K2MgGeSe3S (Cm)

K2MgGeSe3S was derived from K2MgGeSe4 (I-42m; itself a constructed crystal) by replacing 25% of the Se by S in an ordered pattern.

We optimised the atoms and lattice with plane-wave r2SCAN in our DFT code, keeping the symmetry. We then ran the hybrid HSE06 (our DFT code) on the result. For comparison we relaxed it with PBEsol (our DFT code).

Computing times, on virtual CPUs of a shared AMD EPYC server
Method | k-points | One run
r2SCAN (our DFT code) | 5×5×5 | 2 min on 1 CPU
PBEsol (our DFT code) | 5×5×5 | 60 s on 1 CPU
r2SCAN+rVV10 (VASP) | 5×5×5 | not given
MS-B86bl (VASP) | 5×5×5 | not given
HSE06 (our DFT code) | 3×3×3 | 81 s on 1 CPU
One run is the wall time to compute the 8-atom cell from scratch, at fixed geometry with those k-points, plus any analysis of its bands, orbitals and charges, which differs between methods.

The formation energy's elemental references include the S8 molecule.

Property | r2SCAN | HSE06 | PBEsol
Band gap (eV) | 2.55 | 3.14 | 2.01
Formation energy (eV/atom) | −1.161 | n/a | −0.979
Volume per atom (Å³) | 26.42 | n/a | 25.51
Mean static permittivity | 7.9 | n/a | 8.8
Bulk modulus (GPa) | n/a | n/a | 25

In r2SCAN the gap is indirect; the valence edge is mainly Se p; the conduction edge is mainly Se p and Ge s. Local-orbital vdW-DF2 in the program SIESTA disagrees on the volume per atom, giving 28.65 Å³. MS-B86bl in the program VASP disagrees on the volume per atom, giving 28.47 Å³.

At 0 K, r2SCAN finds no imaginary vibration at the zone centre. Its r2SCAN energy of mixing from K2MgGeSe4 and K2MgGeS4 in the I-42m structure is +3 meV/atom.

The crystal is monoclinic (Cm). Its primitive cell in extended XYZ format, in Å:
8
Lattice="-6.5726 0.0355 0 3.1956 -5.7157 0 1.6885 2.8401 5.6422" pbc="T T T"
Mg -0.071 -0.002 0
K -4.121 -1.374 2.762
K -2.432 1.466 2.88
Ge -1.69 -2.816 0
S -2.45 -0.707 0
Se -2.459 -4.111 1.843
Se 0.667 -2.511 0
Se -0.771 -1.271 3.799